Relaxed surfaces of Tl2Ti2O7 (Fd-3m)

Miller indices refer to the conventional cell with roughly a = 10.2 Å. A slab's termination, or an adsorbate's site, needn't be the most stable one. Unless it was free, the lattice is the bulk crystal's, which may come from another functional.

A (100) slab (42 O, 12 Ti and 12 Tl atoms), relaxed in r2SCAN with the first 28 atoms held:
66
Lattice="7.1665 0 0 0 7.1665 0 0 0 29.4149" pbc="T T F"
O 5.375 0 11.93
O 0.345 1.447 12.417
O 3.238 1.447 12.417
O 5.375 3.583 12.417
O 0.345 5.72 12.417
O 3.238 5.72 12.417
O 1.792 3.583 12.905
Ti 1.792 1.792 13.684
Tl 5.375 1.792 13.684
Ti 1.792 5.375 13.684
Tl 5.375 5.375 13.684
O 1.792 0 14.464
O 5.375 0 14.951
O 0.345 2.136 14.951
O 3.238 2.136 14.951
O 0.345 5.03 14.951
O 3.238 5.03 14.951
O 5.375 3.583 15.439
Tl 0 0 16.218
Tl 3.583 0 16.218
Ti 0 3.583 16.218
Ti 3.583 3.583 16.218
O 1.792 3.583 16.997
O 1.792 0 17.485
O 3.928 2.136 17.485
O 6.822 2.136 17.485
O 3.928 5.03 17.485
O 6.822 5.03 17.485
O 1.792 0 7.437
O 4.102 2.911 7.525
O 6.648 2.911 7.525
O 4.102 4.256 7.525
O 6.648 4.256 7.525
O 5.375 0 7.979
Ti 5.375 1.742 8.646
Ti 5.375 5.424 8.646
Tl 1.792 1.634 8.688
Tl 1.792 5.533 8.688
O 1.792 3.583 9.719
O 5.375 3.583 9.745
O 3.891 1.42 9.793
O 6.859 1.42 9.793
O 3.891 5.747 9.793
O 6.859 5.747 9.793
O 1.792 0 10.545
Tl 3.59 3.583 11.093
Tl 7.159 3.583 11.093
Ti 0.003 0 11.2
Ti 3.58 0 11.2
O 5.375 0 18.191
Ti 5.375 1.841 18.678
Tl 1.792 1.901 18.666
Tl 1.792 5.266 18.666
Ti 5.375 5.325 18.678
O 5.375 3.583 19.485
O 1.792 3.583 19.97
O 3.806 1.389 20.08
O 6.944 1.389 20.08
O 3.806 5.777 20.08
O 6.944 5.777 20.08
Ti 3.659 0 21.194
Ti 7.091 0 21.194
Tl 3.694 3.583 21.512
Tl 7.056 3.583 21.512
O 1.792 0 21.694
O 5.375 0 22.013

A (111) slab (28 O, 8 Ti and 8 Tl atoms), relaxed in r2SCAN with the first 18 atoms held:
44
Lattice="7.1665 0 0 -3.5832 6.2064 0 0 0 24.94" pbc="T T F"
Tl 0 0 10.726
Tl 3.583 0 10.726
Tl -1.792 3.103 10.726
Ti 1.792 3.103 10.726
O -1.792 5.172 11.457
O 0.345 2.268 11.739
O 3.238 2.268 11.739
O 1.792 4.774 11.739
O 3.928 0.199 13.201
O 6.822 0.199 13.201
O 5.375 2.705 13.201
Ti 0 2.069 13.651
Ti 3.583 2.069 13.651
Tl -1.792 5.172 13.651
Ti 1.792 5.172 13.651
O 1.792 1.432 14.101
O 0.345 3.939 14.101
O 3.238 3.939 14.101
O 0.423 2.313 7.213
O 3.16 2.313 7.213
O 1.792 4.683 7.213
Tl 5.375 1.034 7.405
O -1.792 3.615 7.625
O -3.14 5.95 7.625
O -0.443 5.95 7.625
Ti 1.792 1.096 7.771
Ti 0.053 4.107 7.771
Ti 3.53 4.107 7.771
O 1.792 1.339 9.62
O 0.264 3.985 9.62
O 3.319 3.985 9.62
O 5.375 1.034 9.856
O -0.449 1.81 15.458
O 4.032 1.81 15.458
O 1.792 5.69 15.458
O -1.792 5.172 15.75
Tl 1.792 1.012 16.633
Tl -0.019 4.149 16.633
Tl 3.602 4.149 16.633
Ti 5.375 1.034 16.691
O 1.792 3.103 17.172
O 3.778 0.112 17.437
O 6.972 0.112 17.437
O 5.375 2.878 17.437

A (211) slab (70 O, 20 Ti and 20 Tl atoms), relaxed in r2SCAN with the first 38 atoms held:
110
Lattice="7.1665 0 0 0 17.5542 0 0 0 25.0439" pbc="T T F"
O 1.792 10.69 10.851
O 1.792 15.078 10.851
O 3.928 3.376 11.289
O 6.822 3.376 11.289
O 3.928 16.541 11.289
O 6.822 16.541 11.289
Tl 0 5.851 11.488
Tl 3.583 5.851 11.488
Ti 0 14.629 11.488
Ti 3.583 14.629 11.488
O 0.345 8.327 11.687
O 3.238 8.327 11.687
O 0.345 12.716 11.687
O 3.238 12.716 11.687
O 5.375 1.013 12.124
O 5.375 14.179 12.124
O 1.792 0.731 12.522
Tl 1.792 2.926 12.522
Ti 5.375 2.926 12.522
O 1.792 5.12 12.522
Ti 1.792 11.703 12.522
Tl 5.375 11.703 12.522
O 5.375 4.838 12.92
O 5.375 9.227 12.92
O 0.345 10.69 13.357
O 3.238 10.69 13.357
O 0.345 15.078 13.357
O 3.238 15.078 13.357
Tl 0 0 13.556
Tl 3.583 0 13.556
Ti 0 8.777 13.556
Ti 3.583 8.777 13.556
O 3.928 2.476 13.755
O 6.822 2.476 13.755
O 3.928 6.864 13.755
O 6.822 6.864 13.755
O 1.792 8.327 14.193
O 1.792 12.716 14.193
Tl 3.919 17.477 6.889
O 2.522 6.617 6.956
O 5.048 15.307 7.189
O 7.073 5.854 7.379
O 2.63 2.792 7.847
O 1.381 3.48 7.828
Ti 3.016 8.022 8.029
Ti 1.532 5.505 8.115
O 5.339 12.276 8.073
Tl 5.271 5.579 8.323
O 2.008 16.657 8.344
O 4.72 7.844 8.416
O 1.655 12.576 8.446
Ti 5.31 14.146 8.416
Tl 1.73 14.659 8.602
O 2.654 9.714 8.667
O 5.567 3.301 8.838
O 3.411 4.955 9.127
Tl 7.065 11.506 9.238
O 4.206 1.027 9.44
Ti 3.693 2.821 9.432
O 1.98 7.283 9.391
O 7.155 9.359 9.353
Tl 3.433 11.706 9.426
Ti 0.087 2.93 9.52
O 6.749 14.45 9.533
O 3.877 14.204 9.558
O 6.862 1.063 9.663
O 0.704 4.921 9.711
Tl 1.726 0.027 10.274
O 1.907 2.319 10.261
Ti 1.583 8.91 10.409
Tl 5.334 8.734 10.521
O 5.185 10.947 10.541
Ti 5.408 0.103 10.599
O 5.38 6.524 10.596
Ti 5.408 5.748 14.445
O 5.38 16.881 14.448
O 5.185 12.459 14.503
Tl 5.334 14.672 14.523
Ti 1.583 14.495 14.635
O 1.907 3.532 14.783
Tl 1.726 5.825 14.77
O 0.704 0.93 15.333
O 6.862 4.788 15.381
Ti 0.087 2.922 15.524
O 6.749 8.956 15.511
O 3.877 9.202 15.486
Ti 3.693 3.03 15.612
O 4.206 4.824 15.604
Tl 3.433 11.7 15.618
O 7.155 14.047 15.691
O 1.98 16.123 15.653
Tl 7.065 11.9 15.806
O 3.411 0.896 15.917
O 5.567 2.551 16.205
Tl 1.73 8.746 16.442
O 2.654 13.691 16.377
Ti 5.31 9.259 16.628
O 1.655 10.83 16.598
O 4.72 15.562 16.628
Tl 5.271 0.273 16.721
O 2.008 6.749 16.7
Ti 1.532 0.347 16.929
O 5.339 11.13 16.971
Ti 3.016 15.384 17.015
O 1.381 2.371 17.216
O 2.63 3.059 17.197
O 7.073 17.552 17.664
O 5.048 8.099 17.855
O 2.522 16.789 18.088
Tl 3.919 5.929 18.155

A (331) slab (70 O, 20 Ti and 20 Tl atoms), relaxed in r2SCAN with the first 44 atoms held:
110
Lattice="7.1665 0 0 3.5832 15.619 0 0 0 26.1917" pbc="T T F"
O 5.375 5.691 11.061
Ti 3.583 4.932 11.24
Ti 7.166 4.932 11.24
Ti 5.375 12.742 11.24
Tl 8.958 12.742 11.24
O 1.792 4.174 11.419
O 3.928 11.588 11.866
O 6.822 11.588 11.866
O 5.375 1.708 12
O 1.792 1.233 12.112
Tl 0 0 12.403
Tl 3.583 0 12.403
O 3.238 6.497 12.358
O 7.511 6.497 12.358
Ti 1.792 7.81 12.403
Tl 5.375 7.81 12.403
O 3.238 9.122 12.448
O 7.511 9.122 12.448
O 8.958 14.386 12.693
O 5.375 13.911 12.805
O 3.928 4.031 12.939
O 6.822 4.031 12.939
O 8.958 11.445 13.386
Tl 1.792 2.877 13.565
Ti 5.375 2.877 13.565
Ti 3.583 10.687 13.565
Ti 7.166 10.687 13.565
O 5.375 9.928 13.744
O 3.928 1.723 14.191
O 6.822 1.723 14.191
O 1.792 7.462 14.325
O 5.375 6.987 14.437
Tl 3.583 5.754 14.728
Tl 7.166 5.754 14.728
O 3.928 12.252 14.683
O 6.822 12.252 14.683
Ti 5.375 13.564 14.728
Tl 8.958 13.564 14.728
O 3.928 14.876 14.773
O 6.822 14.876 14.773
O 1.792 4.521 15.018
O 5.375 4.047 15.13
O 3.238 9.786 15.264
O 7.511 9.786 15.264
O 3.777 11.47 7.24
O 6.973 11.47 7.24
O 5.375 5.723 7.316
O 1.792 6.023 7.265
Tl 8.958 11.989 7.521
O 4.263 13.966 7.513
O 6.487 13.966 7.513
Ti 5.375 12.38 7.663
Tl 3.591 4.503 7.844
Tl 7.159 4.503 7.844
O 5.375 3.099 7.987
O 1.792 3.272 7.961
Tl 5.375 7.552 8.408
O 3.377 8.363 8.388
O 7.372 8.363 8.388
O 8.958 13.995 8.681
Ti 1.792 7.057 8.753
Ti 3.606 14.843 9.014
Ti 7.143 14.843 9.014
O 1.792 0.076 9.263
O 4.154 0.865 9.283
O 6.595 0.865 9.283
O 5.375 12.123 9.476
O 3.126 5.89 9.603
O 7.624 5.89 9.603
Ti 5.375 2.288 9.694
O 8.958 11.137 9.781
Tl 1.792 2.222 9.906
O 3.861 3.3 10.194
O 6.889 3.3 10.194
Tl 3.443 9.73 10.187
Tl 7.307 9.73 10.187
O 8.958 8.162 10.496
O 5.375 8.789 10.459
O 3.736 14.014 10.705
O 7.013 14.014 10.705
O 1.792 1.421 15.807
Tl 5.375 8.764 15.803
Ti 3.539 0.801 15.977
Ti 7.211 0.801 15.977
Ti 8.958 8.778 15.96
O 8.958 15.485 16.258
O 3.459 7.455 16.546
O 7.291 7.455 16.546
O 8.958 12.533 16.59
O 5.375 13.172 16.631
O 4.075 2.334 16.946
O 6.674 2.334 16.946
Ti 5.375 3.596 16.912
Tl 3.564 11.432 17.16
Tl 7.186 11.432 17.16
O 5.375 10.273 17.341
O 8.958 9.833 17.481
O 3.98 4.909 17.575
O 6.77 4.909 17.575
O 4.101 15.49 17.626
O 6.648 15.49 17.626
Tl 1.792 3.093 18.01
Ti 3.624 6.535 18.141
Ti 7.126 6.535 18.141
Ti 5.375 14.193 18.072
Tl 8.958 14.247 18.109
O 1.792 6.557 18.712
O 5.375 6.998 18.73
O 3.657 13.155 18.69
O 7.092 13.155 18.69
